Relaxed structures from a DFT study of interstitial H near the interface of amorphous ZrO2 on amorphous SiO2

They can include metastable forms and reference structures, such as a clean host or a free molecule. Learned potentials proposed many of the starting structures, and made any amorphous part.

A periodic cell (HO150Si35Zr40, charge -1), relaxed in r2SCAN:
226
Lattice="11 0 0 0 11 0 0 0 24.5741" pbc="T T T"
O 6.896 3.707 0.149
Zr 8.017 7.363 0.119
Si 7.862 2.39 0.248
Zr 3.257 10.846 0.16
O 1.176 3.277 0.52
O 0.653 8.791 0.481
Zr 4.287 7.664 0.857
O 6.922 1.274 1.004
O 9.222 2.824 1.046
O 1.596 0.336 1.187
Zr 10.581 4.661 1.161
O 6.216 8.022 1.228
Zr 10.755 10.469 1.347
O 8.982 8.737 1.395
O 8.702 5.861 1.469
Zr 7.2 10.087 1.505
O 3.949 0.918 1.827
O 3.297 9.261 1.927
O 8.953 0.17 2.007
Zr 2.204 2.161 2.067
O 0.627 5.933 2.273
O 4.138 3.403 2.506
O 3.462 6.734 2.46
Zr 5.629 1.988 2.728
O 0.143 1.473 2.851
O 7.353 3.058 3.009
O 0.198 9.196 2.968
O 5.777 10.79 2.954
Zr 9.225 1.934 3.132
O 9.813 4.165 3.218
Zr 7.872 5.04 3.22
Zr 1.684 7.726 3.219
O 7.506 9.146 3.332
O 1.526 3.531 3.402
Zr 9.339 8.325 3.426
Zr 3.702 10.478 3.519
Zr 3.997 5.114 3.693
O 5.965 5.541 3.656
O 2.532 1.055 3.904
O 8.163 0.633 4.402
Zr 0.381 5.07 4.355
O 8.388 6.686 4.351
O 10.961 7.193 4.442
O 2.219 6.034 4.598
O 2.707 8.82 4.557
O 5.37 1.69 4.672
Zr 6.675 10.13 4.909
Zr 1.143 2.051 5.028
O 10.003 2.376 5.185
O 3.878 3.87 5.327
O 9.263 9.143 5.338
O 4.671 10.207 5.264
O 7.639 4.45 5.486
O 6.18 8.183 5.519
O 0.278 0.201 5.571
O 4.492 6.293 5.629
O 1.286 3.937 5.835
Zr 6.568 6.219 5.847
Zr 9.223 0.376 6.121
O 10.184 5.361 6.057
Zr 4.17 8.39 6.223
Zr 9.886 7.384 6.287
Zr 4.473 2.203 6.411
O 2.419 1.578 6.639
Zr 9.098 3.656 6.622
Zr 2.813 5.184 6.643
O 7.332 10.663 6.768
O 8.127 6.868 7.14
Zr 0.976 10.216 7.129
O 8.419 1.86 7.235
O 0.521 8.182 7.173
O 2.853 9.657 7.454
O 4.909 0.568 7.633
O 5.961 2.889 7.649
O 3.285 7.022 7.584
O 9.967 10.415 7.808
O 0.072 3.044 7.998
O 3.461 3.67 7.952
O 1.257 5.628 7.965
O 5.166 8.796 7.956
O 5.969 5.79 8.054
Zr 6.814 1 8.337
O 8.878 4.287 8.532
Zr 1.874 2.247 8.633
O 1.11 0.374 8.75
Zr 1.721 7.524 8.825
Zr 7.89 6.08 9.059
Zr 4.056 10.385 9.097
Zr 10.935 4.665 9.228
Zr 5.17 4.016 9.344
O 9.895 6.57 9.321
Zr 4.98 7.405 9.397
O 8.486 1.104 9.747
O 3.444 1.345 9.658
O 6.136 10.459 9.718
O 3.268 8.516 9.789
O 0.498 8.961 9.816
Zr 10.267 10.795 9.832
O 3.996 5.752 9.913
O 7.013 7.655 9.886
O 6.058 2.232 10.15
O 1.483 3.582 10.183
O 6.942 4.653 10.258
O 1.204 6.341 10.464
Zr 8.07 2.913 10.67
O 9.898 3.835 10.946
O 9.176 9.288 10.853
O 0.016 1.121 11.007
Zr 10.522 7.61 11.06
Zr 7.152 9.387 11.119
O 4.061 3.687 11.188
O 5.195 8.334 11.44
O 3.979 10.604 11.432
Zr 4.223 1.719 11.595
Zr 2.719 5.232 11.616
O 8.953 6.584 11.939
Zr 0.36 2.841 11.999
Si 4.265 9.31 12.357
O 7.408 10.886 12.367
O 2.423 1.826 12.576
O 7.985 2.433 12.559
O 1.291 4.483 12.658
O 0.506 7.419 12.779
O 5.54 1.626 13.061
O 7.333 8.14 13.136
O 2.962 8.757 13.138
Si 7.098 1.226 13.206
O 3.638 6.105 13.198
Si 8.421 6.921 13.403
O 5.287 9.711 13.593
O 0.228 1.967 13.805
Si 1.677 1.298 13.941
O 1.494 10.71 13.926
O 7.759 5.681 14.215
Si 0.125 7.329 14.336
Si 6.292 8.677 14.309
O 9.521 7.597 14.391
Si 2.175 9.359 14.431
Si 4.397 6.148 14.604
O 5.517 7.34 14.731
O 7.499 0.988 14.761
O 5.02 4.656 14.816
H 1.3 3.726 14.882
O 9.639 4.023 14.948
O 1.017 8.451 15.069
O 2.591 1.719 15.194
O 0.413 5.982 15.153
Si 0.166 4.42 15.423
O 7.208 9.423 15.414
Si 8.287 4.768 15.457
O 3.22 9.635 15.628
Si 7.74 10.898 15.905
O 7.11 3.79 16.012
O 3.573 6.429 16.006
Si 5.489 3.862 16.149
O 4.832 2.393 16.31
O 9.28 10.981 16.424
Si 3.321 1.9 16.607
O 8.724 5.716 16.701
O 0.189 4.085 17.022
O 6.897 0.224 17.246
O 0.366 1.382 17.239
Si 3.402 9.954 17.187
O 3.264 0.531 17.447
O 4.899 4.669 17.442
O 2.487 2.943 17.538
Si 4.273 6.171 17.456
O 4.901 9.58 17.588
Si 10.009 0.617 17.725
O 5.585 7.069 17.74
Si 0.897 2.845 17.779
O 2.435 9.082 18.136
Si 8.997 5.714 18.286
Si 6.192 10.215 18.273
O 9.167 1.739 18.567
O 3.198 6.548 18.609
O 10.308 6.581 18.65
O 7.097 8.937 18.704
O 10.269 10.445 18.811
O 9.039 4.257 18.945
O 7.789 6.429 19.042
Si 6.565 7.424 18.966
O 0.38 2.977 19.313
Si 2.631 7.935 19.263
Si 9.759 2.947 19.497
O 5.848 0.062 19.599
O 1.231 7.672 19.953
Si 10.704 7.231 20.073
Si 9.769 10.143 20.327
O 5.868 7.224 20.408
O 3.623 8.473 20.445
O 9.836 8.54 20.49
O 8.267 10.66 20.636
Si 6.836 0.381 20.827
O 6.989 1.976 20.973
O 9.458 2.765 21.07
O 10.517 6.13 21.259
Si 4.631 7.588 21.363
O 10.738 10.937 21.354
Si 8.073 2.749 21.89
O 3.815 6.282 21.854
O 7.561 4.239 22.225
O 6.109 10.85 22.164
O 5.276 8.406 22.625
O 0.884 1.911 22.745
Si 0.302 0.383 22.796
Si 10.636 6.577 22.822
O 0.978 7.542 22.793
O 2.441 4.163 22.911
O 5.028 4.241 22.955
Si 3.714 5.186 23.06
O 1.595 10.329 23.07
O 8.239 1.956 23.298
O 9.349 7.419 23.261
Si 6.052 9.688 23.256
Si 6.524 4.623 23.42
Si 1.887 2.825 23.649
Si 1.484 8.753 23.706
O 6.671 6.156 23.808
O 10.75 5.36 23.887
O 10.334 0.126 24.033
O 3.074 8.724 24.041
O 7.469 9.364 23.953
O 3.074 1.827 24.142
O 3.733 6.004 24.443
O 5.227 10.219 24.567

A periodic cell (HO150Si35Zr40, charge +1), relaxed in r2SCAN:
226
Lattice="11 0 0 0 11 0 0 0 24.5741" pbc="T T T"
O 7.035 3.694 0.113
Zr 8.048 7.362 0.109
Si 8.001 2.376 0.214
Zr 3.271 10.763 0.25
O 0.755 8.676 0.496
O 1.21 3.274 0.566
Zr 4.335 7.586 0.919
O 7.04 1.252 0.954
O 9.319 2.804 1.095
Zr 10.623 4.658 1.171
O 1.57 0.285 1.292
O 6.253 8.004 1.26
Zr 10.774 10.321 1.283
O 9.032 8.718 1.419
O 8.729 5.833 1.453
Zr 7.259 10.084 1.51
O 3.959 0.866 1.898
O 9.058 0.147 2.036
O 3.34 9.233 1.953
Zr 2.238 2.143 2.107
O 0.63 5.935 2.336
O 4.186 3.346 2.508
O 3.448 6.686 2.513
Zr 5.68 1.946 2.725
O 0.24 1.607 3.033
O 7.397 3.016 3.003
O 0.218 9.144 2.998
O 5.822 10.789 2.965
Zr 7.865 5.001 3.148
Zr 9.283 1.921 3.155
O 9.821 4.169 3.257
Zr 1.686 7.688 3.263
O 7.546 9.151 3.351
O 1.694 3.615 3.456
Zr 9.355 8.3 3.466
O 5.931 5.47 3.642
Zr 3.706 10.461 3.559
Zr 3.921 5.021 3.692
O 2.587 1.06 3.996
O 8.32 6.648 4.32
O 8.208 0.615 4.43
Zr 0.37 5.053 4.401
O 10.927 7.157 4.516
O 2.736 8.793 4.586
O 5.43 1.702 4.694
O 2.201 6.026 4.677
Zr 6.691 10.141 4.91
Zr 1.145 2.041 5.059
O 9.997 2.377 5.263
O 4.685 10.223 5.298
O 3.897 3.879 5.407
O 9.261 9.101 5.395
O 7.586 4.405 5.488
O 6.166 8.206 5.519
O 0.305 0.197 5.727
Zr 6.545 6.229 5.684
O 4.49 6.309 5.663
O 1.273 3.912 5.904
O 10.167 5.33 6.125
Zr 9.229 0.38 6.161
Zr 4.157 8.4 6.24
Zr 4.506 2.185 6.411
Zr 9.852 7.35 6.357
Zr 9.014 3.661 6.632
O 2.451 1.614 6.718
Zr 2.799 5.192 6.671
O 7.319 10.664 6.79
O 8.035 6.766 7.125
O 0.509 8.104 7.249
O 8.418 1.845 7.286
Zr 0.907 10.155 7.289
O 2.832 9.713 7.464
O 3.232 7.029 7.617
O 4.908 0.562 7.662
O 5.959 2.877 7.718
O 9.88 10.369 7.884
O 3.454 3.705 8.043
O 5.131 8.776 8.014
O 1.276 5.539 8.104
O 0.076 3.022 8.172
O 5.819 5.755 8.245
Zr 6.809 0.959 8.349
Zr 1.898 2.263 8.606
O 8.835 4.255 8.593
O 1.014 0.427 8.872
Zr 1.693 7.438 8.923
Zr 7.804 6.045 9.055
Zr 4.023 10.367 9.101
Zr 10.858 4.661 9.314
O 9.827 6.554 9.311
Zr 5.134 4.002 9.37
Zr 4.926 7.383 9.434
O 3.411 1.333 9.674
O 8.46 1.111 9.793
O 3.203 8.52 9.807
O 0.446 8.943 9.793
O 6.092 10.46 9.762
O 6.965 7.628 9.921
Zr 10.173 10.788 9.882
O 3.788 5.807 10.087
O 5.999 2.211 10.228
O 6.906 4.629 10.33
O 1.422 3.553 10.456
O 1.075 6.242 10.608
Zr 7.999 2.903 10.728
O 9.092 9.284 10.832
O 9.867 3.775 11.029
Zr 10.415 7.64 11.051
O 4.022 3.662 11.208
Zr 7.072 9.364 11.156
O 10.796 0.942 11.371
O 5.132 8.322 11.453
O 3.894 10.594 11.47
Zr 4.258 1.681 11.568
Zr 2.657 5.12 11.611
Zr 0.28 2.705 11.981
O 8.922 6.609 12.017
Si 4.196 9.288 12.372
O 7.363 10.877 12.378
O 2.359 1.893 12.545
O 7.934 2.413 12.618
O 0.405 7.7 12.746
O 5.486 1.59 13.107
Si 7.048 1.193 13.246
O 3.491 5.907 13.241
O 7.249 8.17 13.171
O 2.926 8.662 13.159
O 0.989 4.216 13.299
Si 8.373 6.999 13.463
O 5.209 9.711 13.606
Si 1.968 1.381 14.025
O 0.34 1.765 14.052
O 2.026 10.82 14.198
O 7.716 5.783 14.298
Si 0.058 7.535 14.302
Si 6.176 8.652 14.346
O 9.454 7.739 14.431
H 10.727 1.182 14.518
Si 2.317 9.284 14.535
O 9.646 4.075 14.561
Si 4.335 6.029 14.613
Si 0.228 4.532 14.726
O 5.384 7.29 14.661
O 7.481 0.93 14.785
O 5.065 4.589 14.833
O 0.424 6.11 14.938
O 2.815 2.174 15.106
O 0.941 8.645 15.065
Si 8.383 4.746 15.358
O 7.076 9.39 15.479
O 3.387 9.216 15.733
Si 7.714 10.841 15.939
O 7.219 3.791 15.98
O 3.479 6.272 15.987
O 0.702 3.839 16.103
Si 5.603 3.881 16.196
O 9.297 10.934 16.362
O 4.974 2.405 16.483
Si 3.425 1.961 16.599
O 9.077 5.522 16.59
O 3.096 0.46 17.049
O 0.343 1.394 17.074
Si 3.407 9.894 17.198
O 6.984 0.246 17.312
Si 0.935 2.901 17.393
O 5.055 4.777 17.45
Si 4.197 6.168 17.448
O 2.541 2.872 17.606
Si 10.022 0.627 17.661
O 5.312 7.31 17.723
O 4.869 9.838 17.776
Si 8.945 5.72 18.18
O 2.442 9.065 18.182
O 9.18 1.784 18.446
Si 6.222 10.347 18.4
O 7.621 6.511 18.509
O 3.079 6.449 18.587
O 10.219 6.554 18.696
O 0.22 3.394 18.761
O 7.024 9.002 18.808
O 10.317 10.506 18.787
O 8.773 4.31 18.932
Si 6.444 7.49 18.867
Si 9.713 3.07 19.295
Si 2.612 7.866 19.269
O 5.948 0.239 19.699
O 1.203 7.647 19.955
Si 10.672 7.225 20.087
O 5.911 7.095 20.345
Si 9.85 10.174 20.314
O 3.658 8.361 20.419
O 9.835 8.568 20.458
O 8.381 10.748 20.656
Si 6.972 0.494 20.909
O 9.641 2.847 20.907
O 7.167 2.08 21.028
O 10.486 6.137 21.282
Si 4.713 7.535 21.34
O 10.89 10.898 21.329
Si 8.322 2.841 21.859
O 3.915 6.261 21.933
O 7.78 4.314 22.232
O 6.266 10.955 22.251
O 5.381 8.471 22.505
Si 0.403 0.324 22.796
O 0.971 1.859 22.799
Si 10.681 6.566 22.837
O 1.052 7.488 22.774
O 5.177 4.2 22.914
O 2.569 4.097 22.973
Si 3.85 5.121 23.098
O 1.692 10.269 23.128
Si 6.103 9.722 23.249
O 8.518 2.043 23.272
O 9.437 7.451 23.316
Si 6.664 4.614 23.383
Si 1.953 2.79 23.716
Si 1.584 8.665 23.71
O 6.737 6.154 23.787
O 10.796 5.344 23.9
O 10.392 0.016 23.992
O 7.498 9.356 23.992
O 3.167 8.621 24.067
O 3.09 1.785 24.299
O 3.886 5.899 24.511
O 5.247 10.223 24.555

A periodic cell (HO150Si35Zr40, charge -1), relaxed in r2SCAN:
226
Lattice="11 0 0 0 11 0 0 0 24.5741" pbc="T T T"
O 7.028 3.703 0.075
Zr 8.051 7.345 0.141
Si 7.99 2.383 0.188
Zr 3.285 10.787 0.205
O 1.24 3.262 0.548
O 0.751 8.739 0.506
O 7.019 1.26 0.907
Zr 4.331 7.616 0.905
O 9.304 2.803 1.076
O 1.604 0.316 1.22
Zr 10.614 4.635 1.168
O 6.256 7.977 1.255
Zr 10.784 10.402 1.335
O 9.037 8.732 1.401
O 8.727 5.841 1.497
Zr 7.252 10.083 1.494
O 3.965 0.886 1.865
O 3.345 9.252 1.931
O 9.007 0.154 2.016
Zr 2.225 2.134 2.116
O 0.641 5.905 2.297
O 4.159 3.372 2.518
O 3.465 6.706 2.496
Zr 5.664 1.964 2.718
O 0.191 1.482 2.938
O 5.833 10.791 2.945
O 7.385 3.025 2.996
O 0.217 9.166 2.987
Zr 9.263 1.911 3.155
O 9.826 4.141 3.246
Zr 7.884 5.01 3.234
Zr 1.688 7.693 3.247
O 7.532 9.116 3.32
Zr 9.356 8.292 3.436
O 1.583 3.531 3.453
Zr 3.73 10.463 3.541
Zr 3.969 5.064 3.721
O 5.959 5.481 3.696
O 2.558 1.029 3.965
O 8.196 0.605 4.413
Zr 0.374 5.043 4.385
O 8.377 6.655 4.363
O 10.95 7.162 4.465
O 2.204 6.012 4.632
O 2.732 8.798 4.554
O 5.363 1.7 4.652
Zr 6.71 10.087 4.908
Zr 1.149 2.017 5.08
O 10.014 2.351 5.237
O 9.254 9.114 5.345
O 4.71 10.184 5.265
O 3.853 3.864 5.372
O 7.652 4.414 5.512
O 6.177 8.15 5.519
O 0.304 0.165 5.687
O 4.471 6.279 5.66
Zr 6.534 6.187 5.819
O 1.253 3.915 5.886
Zr 9.229 0.357 6.147
O 10.183 5.344 6.099
Zr 4.152 8.379 6.241
Zr 9.855 7.353 6.311
Zr 4.474 2.182 6.412
O 2.426 1.623 6.705
Zr 9.095 3.64 6.675
Zr 2.769 5.169 6.684
O 7.325 10.648 6.763
O 8.077 6.811 7.143
O 0.511 8.065 7.219
Zr 0.92 10.113 7.245
O 8.424 1.834 7.264
O 2.853 9.719 7.416
O 4.914 0.553 7.614
O 5.949 2.887 7.641
O 3.187 7.025 7.577
O 9.881 10.322 7.833
O 3.443 3.681 8.009
O 5.129 8.732 7.981
O 0.056 3.032 8.134
O 1.268 5.513 8.118
O 5.856 5.769 8.119
Zr 6.798 0.978 8.344
O 8.827 4.247 8.598
Zr 1.88 2.232 8.678
O 1.005 0.398 8.784
Zr 1.688 7.403 8.941
Zr 7.816 6.062 9.058
Zr 4.032 10.382 9.093
Zr 5.13 3.991 9.336
Zr 10.861 4.622 9.373
O 9.825 6.513 9.37
Zr 4.913 7.375 9.442
O 3.421 1.312 9.64
O 6.081 10.444 9.683
O 8.472 1.089 9.778
O 3.207 8.523 9.776
O 0.441 8.908 9.753
Zr 10.149 10.782 9.839
O 6.943 7.611 9.907
O 3.779 5.793 10.024
O 6.023 2.213 10.109
O 6.867 4.672 10.286
O 1.442 3.532 10.427
O 1.09 6.238 10.629
Zr 7.993 2.945 10.704
O 9.098 9.292 10.836
O 9.895 3.725 11.033
Zr 10.415 7.653 11.067
Zr 7.061 9.383 11.149
O 10.979 0.924 11.185
O 4.076 3.66 11.154
O 3.917 10.591 11.448
O 5.127 8.319 11.461
Zr 4.361 1.668 11.639
Zr 2.647 5.044 11.61
Zr 0.29 2.609 12.08
O 8.917 6.658 12.064
O 7.179 10.913 12.253
Si 4.2 9.302 12.379
O 2.455 1.944 12.534
O 7.793 2.646 12.554
O 0.395 7.78 12.751
O 5.637 1.638 13.021
O 1.037 4.369 13.181
O 3.53 5.899 13.188
O 7.26 8.24 13.22
O 2.92 8.686 13.164
Si 7.341 1.194 13.315
H 8.818 0.873 13.534
Si 8.379 7.065 13.51
O 5.179 9.722 13.633
Si 1.933 1.461 14.012
O 0.39 1.895 13.958
O 2.088 10.889 14.182
Si 0.076 7.593 14.311
O 7.713 5.86 14.356
Si 6.151 8.682 14.381
O 9.665 4.168 14.472
O 9.473 7.784 14.476
Si 2.326 9.357 14.528
Si 0.264 4.578 14.63
Si 4.342 6.03 14.572
O 5.375 7.296 14.651
O 5.073 4.594 14.816
O 7.006 0.933 14.937
O 0.455 6.156 14.913
O 2.837 2.212 15.103
O 0.957 8.704 15.072
Si 8.412 4.768 15.334
O 6.999 9.381 15.575
O 3.383 9.258 15.749
O 3.46 6.269 15.937
O 7.237 3.822 15.968
O 0.715 3.876 16.019
Si 7.55 10.892 16.005
Si 5.615 3.897 16.18
O 9.145 0.01 16.375
O 4.955 2.453 16.539
Si 3.402 2.003 16.596
O 9.142 5.469 16.598
O 3.073 0.502 17.073
O 0.277 1.442 17.071
Si 3.351 9.932 17.211
Si 0.886 2.947 17.322
O 6.904 0.24 17.446
O 5.07 4.827 17.422
Si 4.168 6.187 17.398
Si 9.931 0.7 17.618
O 2.487 2.904 17.594
O 5.253 7.351 17.702
O 4.767 9.846 17.896
Si 8.929 5.759 18.16
O 2.357 9.084 18.164
O 9.109 1.871 18.418
O 7.595 6.579 18.368
O 3.031 6.46 18.527
Si 6.126 10.347 18.505
O 0.152 3.493 18.673
O 10.18 6.613 18.7
Si 6.394 7.481 18.839
O 10.239 10.592 18.773
O 6.929 9.003 18.917
O 8.717 4.398 18.992
Si 2.582 7.874 19.226
Si 9.672 3.14 19.259
O 5.854 0.232 19.813
O 1.2 7.642 19.97
Si 10.655 7.265 20.09
O 5.879 6.996 20.304
Si 9.813 10.231 20.297
O 3.664 8.351 20.355
O 9.842 8.623 20.45
O 8.335 10.767 20.672
O 9.635 2.878 20.873
Si 6.939 0.523 20.956
O 7.151 2.11 21.027
O 10.459 6.174 21.282
Si 4.706 7.527 21.29
O 10.842 10.95 21.33
Si 8.325 2.87 21.834
O 3.884 6.288 21.923
O 7.778 4.343 22.206
O 6.28 0.012 22.334
O 5.395 8.501 22.415
Si 0.378 0.345 22.798
O 0.957 1.878 22.787
Si 10.662 6.571 22.845
O 1.034 7.489 22.804
O 5.171 4.232 22.881
O 2.565 4.115 22.957
Si 3.84 5.145 23.084
O 1.665 10.279 23.092
O 8.531 2.071 23.245
Si 6.11 9.706 23.239
O 9.424 7.456 23.327
Si 6.661 4.636 23.356
Si 1.97 2.789 23.69
Si 1.562 8.691 23.713
O 6.736 6.173 23.764
O 10.765 5.33 23.889
O 10.39 0.049 24.014
O 3.153 8.641 24.037
O 7.498 9.325 23.977
O 3.135 1.772 24.186
O 3.883 5.92 24.495
O 5.248 10.153 24.562

A periodic cell (HO150Si35Zr40, charge -1), relaxed in r2SCAN:
226
Lattice="11 0 0 0 11 0 0 0 24.5741" pbc="T T T"
O 7.037 3.678 0.115
Zr 8.024 7.393 0.138
Si 8.049 2.385 0.193
Zr 3.248 10.738 0.283
O 0.737 8.613 0.5
O 1.179 3.31 0.583
O 7.099 1.227 0.882
Zr 4.316 7.56 0.955
O 9.342 2.824 1.099
Zr 10.592 4.706 1.16
O 6.223 8.071 1.285
Zr 10.754 10.245 1.296
O 1.518 0.26 1.352
O 8.705 5.781 1.359
O 9.015 8.693 1.478
Zr 7.305 10.111 1.55
O 3.929 0.866 1.912
O 3.403 9.263 1.921
O 9.105 0.171 2.064
Zr 2.212 2.156 2.132
O 0.568 5.964 2.378
O 4.151 3.328 2.476
O 3.396 6.698 2.541
Zr 5.66 1.949 2.703
O 5.848 10.824 2.936
O 7.399 2.965 2.959
O 0.202 9.114 3.046
O 0.268 1.709 3.088
Zr 7.799 4.965 3.053
Zr 9.311 1.953 3.199
O 9.79 4.197 3.252
Zr 1.642 7.648 3.349
O 7.61 9.241 3.425
O 1.754 3.693 3.48
O 5.861 5.432 3.523
Zr 3.683 10.482 3.567
Zr 3.831 4.977 3.692
Zr 9.373 8.312 3.661
O 2.594 1.102 4.03
O 8.236 6.635 4.158
O 8.269 0.635 4.479
Zr 0.308 5.069 4.461
O 2.718 8.835 4.569
O 5.433 1.728 4.668
O 2.182 6.044 4.718
O 10.916 7.136 4.658
Zr 6.688 10.215 4.938
Zr 1.155 2.1 5.118
O 9.992 2.468 5.308
O 4.69 10.255 5.26
O 3.869 3.907 5.418
O 7.528 4.4 5.371
Zr 6.568 6.29 5.55
O 6.166 8.261 5.455
O 9.288 9.001 5.593
O 0.3 0.239 5.682
O 4.531 6.308 5.712
O 1.253 3.976 5.944
Zr 9.261 0.404 6.232
O 10.101 5.308 6.199
Zr 4.165 8.414 6.241
Zr 4.487 2.213 6.402
Zr 8.864 3.705 6.646
O 2.439 1.682 6.746
Zr 2.794 5.226 6.749
Zr 9.861 7.267 6.725
O 7.358 10.659 6.818
O 7.883 6.64 7.123
Zr 1.016 10.141 7.184
O 8.425 1.855 7.316
O 2.943 9.839 7.252
O 0.621 8.14 7.355
O 4.919 0.61 7.604
O 5.997 2.895 7.662
O 3.192 7.077 7.65
O 10.015 10.419 7.911
O 5.105 8.815 7.973
O 3.453 3.715 8.065
O 0.075 2.979 8.248
O 1.293 5.515 8.201
Zr 6.805 0.963 8.374
O 5.679 5.727 8.528
O 8.779 4.224 8.646
Zr 1.88 2.27 8.726
O 1.294 0.276 8.846
O 9.836 6.62 8.872
Zr 3.935 10.476 9.032
Zr 1.655 7.381 9.138
Zr 7.77 6.082 9.229
Zr 10.79 4.659 9.337
Zr 5.185 3.89 9.368
Zr 4.808 7.442 9.397
O 3.518 1.451 9.721
O 6.857 7.775 9.728
O 3.111 8.731 9.702
O 6.007 10.504 9.713
O 8.478 1.009 9.777
Zr 10.265 10.679 9.902
O 0.422 8.86 10.002
O 6.077 2.165 10.192
O 3.314 6.18 10.191
O 6.918 4.537 10.38
O 1.436 3.585 10.488
Zr 8.095 2.852 10.673
O 0.772 6.215 10.777
O 9.046 9.242 10.808
O 10.976 1.048 11.1
O 9.882 3.786 11.059
Zr 7.028 9.403 11.056
O 4.079 3.778 11.159
O 8.536 6.404 11.28
Zr 10.389 7.686 11.374
O 5.085 8.337 11.376
O 3.951 10.667 11.56
Zr 4.269 1.742 11.652
Zr 2.553 5.099 11.67
Zr 0.271 2.679 12.119
O 7.421 10.871 12.301
Si 4.259 9.315 12.386
O 2.439 2 12.589
O 8.096 2.37 12.581
Si 8.218 6.561 12.87
O 0.353 8.439 12.898
O 7.336 7.968 12.963
O 5.618 1.648 13.086
Si 7.168 1.178 13.194
O 3.501 5.912 13.236
O 3.072 8.651 13.239
O 0.98 4.417 13.259
O 9.716 6.862 13.307
O 5.417 9.627 13.524
O 0.338 1.804 13.934
O 7.578 5.488 13.89
Si 1.887 1.401 14.034
O 2.133 10.84 14.13
Si 6.362 8.509 14.207
Si 10.938 7.805 14.41
O 9.677 4.203 14.627
Si 4.366 6.024 14.578
O 5.52 7.198 14.595
Si 2.426 9.327 14.582
O 7.597 0.85 14.716
Si 0.244 4.744 14.708
O 5.004 4.542 14.815
O 0.411 6.31 14.967
H 9.807 8.407 15.126
O 2.767 2.132 15.16
Si 8.286 4.789 15.204
O 1.173 8.617 15.221
O 7.312 9.236 15.302
O 3.563 9.373 15.763
Si 7.76 10.731 15.843
O 7.204 3.764 15.873
O 3.572 6.349 15.972
O 0.754 3.992 16.063
Si 5.598 3.857 16.159
O 8.662 5.837 16.41
O 4.955 2.407 16.505
O 9.252 10.85 16.48
Si 3.401 1.968 16.631
O 6.755 0.085 17.049
O 0.313 1.487 16.997
O 3.138 0.494 17.206
Si 0.924 2.989 17.309
Si 3.411 9.914 17.272
O 5.128 4.795 17.417
Si 4.325 6.218 17.403
Si 10.065 0.652 17.631
O 2.519 2.922 17.603
O 5.505 7.309 17.616
Si 8.845 5.786 18.025
O 4.754 9.762 18.112
O 2.368 9.043 18.152
Si 6.208 10.342 18.35
O 9.17 1.752 18.449
O 8.733 4.27 18.552
O 3.261 6.516 18.584
O 10.194 6.503 18.557
O 0.19 3.451 18.687
O 7.681 6.527 18.804
O 7.087 9.047 18.781
O 10.495 10.593 18.782
Si 6.481 7.545 18.884
Si 9.671 3.126 19.164
Si 2.603 7.862 19.243
O 6.139 0.382 19.558
O 1.2 7.454 19.846
Si 10.64 7.172 19.965
O 5.792 7.216 20.306
O 9.896 8.577 20.316
Si 9.959 10.19 20.259
O 3.508 8.393 20.501
O 8.507 10.801 20.613
Si 7.085 0.521 20.84
O 9.577 3.055 20.793
O 7.199 2.104 21.066
O 10.402 6.159 21.223
O 10.969 10.846 21.35
Si 4.626 7.583 21.358
Si 8.334 2.943 21.835
O 3.897 6.265 21.956
O 6.339 10.878 22.109
O 7.73 4.386 22.241
O 5.345 8.479 22.522
O 0.976 7.544 22.711
Si 0.404 0.301 22.831
O 0.939 1.849 22.835
Si 10.617 6.593 22.781
O 5.152 4.203 22.945
O 2.548 4.081 22.974
Si 3.818 5.119 23.117
O 8.618 2.153 23.242
Si 6.095 9.751 23.21
O 1.701 10.263 23.19
O 9.357 7.452 23.278
Si 6.633 4.636 23.422
Si 1.918 2.795 23.749
Si 1.57 8.635 23.715
O 10.787 5.389 23.864
O 6.668 6.164 23.876
O 7.461 9.382 24.013
O 10.369 10.968 23.998
O 3.146 8.561 24.081
O 3.034 1.792 24.361
O 5.187 10.348 24.418
O 3.831 5.872 24.54
